Computed properties of CdGaBiSe (R3m)

This crystal was built from CdGaSbSe (R3m; itself a constructed crystal) by replacing Sb by Bi.

r2SCAN: meta-GGA DFT (VASP), gave the structure
PBEsol: plane-wave DFT (VASP), relaxed for itself
PET-OMat-S: machine-learned potential, relaxed for itself
vdW-DF2: plane-wave DFT (VASP), relaxed for itself

Computing times, on virtual CPUs of a shared Intel Xeon server
Method | k-points | One run
r2SCAN (VASP) | 10×10×10 | 4.6 min on 1 CPU
PBEsol (VASP) | 10×10×10 | 1.8 min on 1 CPU
vdW-DF2 (VASP) | 10×10×10 | 2.6 min on 1 CPU
rSCAN (VASP) | 10×10×10 | 7.2 min on 1 CPU
HSE06 (VASP) | 10×10×10 | 41 min on 16 CPUs
M06-SX (VASP) | 6×6×6 | 11 min on 16 CPUs
PET-OMat-S | n/a | under 1 s on 1 CPU
One run is the wall time to compute the 4-atom cell from scratch, at fixed geometry with those k-points, plus any analysis of its bands, orbitals and charges, which differs between methods. HSE06 (VASP) takes its exact exchange from every second k-point along each axis.

vdW-DF2 is the second nonlocal van der Waals functional, made for molecules. The density of states is a broadened average over interpolated bands, and can be 20% or more from the value at the Fermi level itself.

The crystal is trigonal (R3m). Its primitive cell in fractional coordinates:
a, b, c = 4.417, 4.417, 7.645 Å; α, β, γ = 106.79°, 106.79°, 60°
Ga 0.5064 0.5064 0.5192
Se 0.6208 0.6208 0.8623
Cd 0.9973 0.9973 0.9918
Bi 0.1303 0.1303 0.3908

At 0 K, PBEsol finds no imaginary vibration at the zone centre.

Property | r2SCAN | PBEsol | PET-OMat-S | vdW-DF2
Formation energy (eV/atom) | −0.370 | −0.239 | −0.284 | −0.323
Volume per atom (Å³) | 30.44 | 29.91 | 31.98 | 34.75
Bulk modulus (GPa) | 46 | 46 | 37 | 31
Density of states at E_F (states/eV per atom) | 0.03 | 0.04 | n/a | 0.07
Shear modulus (GPa) | 21 | 19 | 17 | 14
Debye temperature from elasticity (K) | 191 | 181 | 177 | 161
Highest phonon at Γ (cm⁻¹) | n/a | 216 | 204 | 180

It has no band gap in r2SCAN, and the states at the Fermi level are mainly Bi p and Ga p. It has none in HSE06 either.